Relaxed structures: LaOCl on BiTeI

In the stack, the two sheets are strained by up to about 3% to share a cell.

The stack (Bi12Cl24I12La24O24Te12), relaxed in r2SCAN+rVV10:
108
Lattice="12.8398 0 0 -4.6926 15.1154 0 0 0 26.6702" pbc="T T F"
Te -0.087 2.5 6.985
Te 4.19 2.499 6.986
Te 8.467 2.504 6.984
Te 1.944 6.273 6.98
Te 6.221 6.278 6.98
Te 10.507 6.278 6.979
Te -0.302 10.057 6.981
Te 3.974 10.059 6.979
Te 8.259 10.063 6.978
Te -2.541 13.84 6.985
Te 1.735 13.84 6.985
Te 6.016 13.846 6.983
Bi -0.001 0.003 8.713
Bi 4.28 0.003 8.719
Bi 2.032 3.785 8.714
Bi 6.315 3.779 8.711
Bi 10.594 3.781 8.708
Bi -0.206 7.56 8.707
Bi 4.073 7.556 8.708
Bi 8.358 7.556 8.699
Bi -2.445 11.339 8.707
Bi 1.834 11.335 8.714
Bi 6.116 11.333 8.705
Bi 3.869 15.113 8.714
I 2.129 1.272 10.836
I 6.406 1.285 10.83
I 10.688 1.275 10.816
I -0.099 5.049 10.812
I 4.173 5.069 10.821
I 8.462 5.066 10.791
I -2.352 8.819 10.782
I 1.921 8.842 10.811
I 6.2 8.849 10.77
I -0.33 12.609 10.826
I 3.942 12.622 10.802
I 8.225 12.6 10.796
Cl 8.672 0.799 14.289
Cl -0.275 2.065 14.287
Cl 3.613 3.309 14.295
Cl 7.482 4.573 14.318
Cl -1.466 5.848 14.297
Cl 2.443 7.088 14.291
Cl 6.332 8.347 14.339
Cl -2.629 9.634 14.326
Cl 1.271 10.876 14.286
Cl 5.173 12.13 14.307
Cl -3.784 13.409 14.314
Cl 0.095 14.656 14.29
La 2.256 0.801 15.715
La 6.142 2.058 15.718
La 10.033 3.317 15.721
La 1.083 4.577 15.719
La 4.967 5.835 15.723
La 8.859 7.097 15.726
La -0.091 8.358 15.722
La 3.795 9.617 15.724
La 7.687 10.879 15.727
La -1.263 12.139 15.719
La 2.623 13.397 15.72
La 6.514 14.658 15.721
O 0.311 0.172 16.959
O 6.73 0.169 16.978
O 4.199 1.428 16.961
O 10.62 1.43 16.976
O 1.668 2.689 16.977
O 8.088 2.688 16.96
O -0.862 3.949 16.957
O 5.555 3.946 16.981
O 3.025 5.205 16.962
O 9.446 5.207 16.978
O 0.495 6.468 16.975
O 6.914 6.467 16.965
O -2.035 7.728 16.96
O 4.381 7.727 16.98
O 1.852 8.986 16.96
O 8.274 8.988 16.981
O -0.676 10.248 16.977
O 5.74 10.249 16.964
O -3.208 11.509 16.962
O 3.21 11.507 16.977
O 0.681 12.766 16.959
O 7.1 12.768 16.98
O -1.85 14.027 16.978
O 4.568 14.027 16.959
La 8.674 0.8 18.214
La -0.272 2.059 18.215
La 3.613 3.315 18.216
La 7.501 4.577 18.214
La -1.45 5.839 18.212
La 2.439 7.095 18.215
La 6.328 8.357 18.215
La -2.623 9.618 18.213
La 1.265 10.876 18.216
La 5.155 12.137 18.215
La -3.794 13.399 18.215
La 0.092 14.654 18.214
Cl 10.034 3.317 19.649
Cl 1.079 4.577 19.65
Cl 8.861 7.096 19.649
Cl -0.094 8.356 19.649
Cl 3.795 9.616 19.65
Cl 7.688 10.875 19.649
Cl 6.515 14.654 19.649
Cl 2.253 0.799 19.651
Cl 6.141 2.058 19.651
Cl 4.968 5.837 19.65
Cl -1.267 12.135 19.65
Cl 2.622 13.394 19.65
